Relaxed structures: BaGaAlTe4

In BaGaAlTe4, every Ba atom was replaced by Ca or Sr. Each began in the structure of BaGaAlTe4, and the atoms and the lattice relaxed within its symmetry.

BaGaAlTe4 (P4/nbm), relaxed in r2SCAN (our DFT code):
{"group": "P4/nbm", "origin": 2, "cell": {"a": 8.615, "c": 6.763}, "sites": [["Al", "2d", 0.25, 0.75, 0.5], ["Ba", "2a", 0.25, 0.25, 0], ["Ga", "2c", 0.25, 0.75, 0], ["Te", "8m", 0.0835, 0.5835, 0.2515]]}

BaGaAlTe4 (P4/nbm), relaxed in r2SCAN+D3(BJ)-ATM (our DFT code):
{"group": "P4/nbm", "origin": 2, "cell": {"a": 8.535, "c": 6.728}, "sites": [["Al", "2d", 0.25, 0.75, 0.5], ["Ba", "2a", 0.25, 0.25, 0], ["Ga", "2c", 0.25, 0.75, 0], ["Te", "8m", 0.0819, 0.5819, 0.2524]]}

BaGaAlTe4 (P4/nbm), relaxed in MS1 (VASP):
{"group": "P4/nbm", "origin": 2, "cell": {"a": 8.693, "c": 6.742}, "sites": [["Al", "2d", 0.25, 0.75, 0.5], ["Ba", "2a", 0.25, 0.25, 0], ["Ga", "2c", 0.25, 0.75, 0], ["Te", "8m", 0.0841, 0.5841, 0.2514]]}

CaGaAlTe4 (P4/nbm), relaxed in PBEsol (our DFT code):
{"group": "P4/nbm", "origin": 2, "cell": {"a": 7.955, "c": 6.641}, "sites": [["Al", "2d", 0.25, 0.75, 0.5], ["Ca", "2a", 0.25, 0.25, 0], ["Ga", "2c", 0.25, 0.75, 0], ["Te", "8m", 0.0676, 0.5676, 0.2484]]}

CaGaAlTe4 (P4/nbm), relaxed in MS1 (VASP):
{"group": "P4/nbm", "origin": 2, "cell": {"a": 8.171, "c": 6.715}, "sites": [["Al", "2d", 0.25, 0.75, 0.5], ["Ca", "2a", 0.25, 0.25, 0], ["Ga", "2c", 0.25, 0.75, 0], ["Te", "8m", 0.0732, 0.5732, 0.2475]]}

SrGaAlTe4 (P4/nbm), relaxed in PBEsol (our DFT code):
{"group": "P4/nbm", "origin": 2, "cell": {"a": 8.167, "c": 6.651}, "sites": [["Al", "2d", 0.25, 0.75, 0.5], ["Ga", "2c", 0.25, 0.75, 0], ["Sr", "2a", 0.25, 0.25, 0], ["Te", "8m", 0.0725, 0.5725, 0.2508]]}

SrGaAlTe4 (P4/nbm), relaxed in r2SCAN+D3(BJ)-ATM (our DFT code):
{"group": "P4/nbm", "origin": 2, "cell": {"a": 8.276, "c": 6.712}, "sites": [["Al", "2d", 0.25, 0.75, 0.5], ["Ga", "2c", 0.25, 0.75, 0], ["Sr", "2a", 0.25, 0.25, 0], ["Te", "8m", 0.0765, 0.5765, 0.2504]]}

SrGaAlTe4 (P4/nbm), relaxed in MS1 (VASP):
{"group": "P4/nbm", "origin": 2, "cell": {"a": 8.402, "c": 6.733}, "sites": [["Al", "2d", 0.25, 0.75, 0.5], ["Ga", "2c", 0.25, 0.75, 0], ["Sr", "2a", 0.25, 0.25, 0], ["Te", "8m", 0.0783, 0.5783, 0.2499]]}

SrGaAlTe4 (P4/nbm), held on the lattice of BaGaAlTe4, relaxed in r2SCAN (our DFT code):
{"group": "P4/nbm", "origin": 2, "cell": {"a": 8.616, "c": 6.763}, "sites": [["Al", "2d", 0.25, 0.75, 0.5], ["Ga", "2c", 0.25, 0.75, 0], ["Sr", "2a", 0.25, 0.25, 0], ["Te", "8m", 0.0825, 0.5825, 0.2481]]}

SrGaAlTe4 (P4/nbm), held on the lattice of BaGaAlTe4, relaxed in PBEsol (our DFT code):
{"group": "P4/nbm", "origin": 2, "cell": {"a": 8.411, "c": 6.666}, "sites": [["Al", "2d", 0.25, 0.75, 0.5], ["Ga", "2c", 0.25, 0.75, 0], ["Sr", "2a", 0.25, 0.25, 0], ["Te", "8m", 0.0769, 0.5769, 0.2488]]}

SrGaAlTe4 (P4/nbm), held on the lattice of BaGaAlTe4, relaxed in MS1 (VASP):
{"group": "P4/nbm", "origin": 2, "cell": {"a": 8.693, "c": 6.742}, "sites": [["Al", "2d", 0.25, 0.75, 0.5], ["Ga", "2c", 0.25, 0.75, 0], ["Sr", "2a", 0.25, 0.25, 0], ["Te", "8m", 0.0832, 0.5832, 0.248]]}
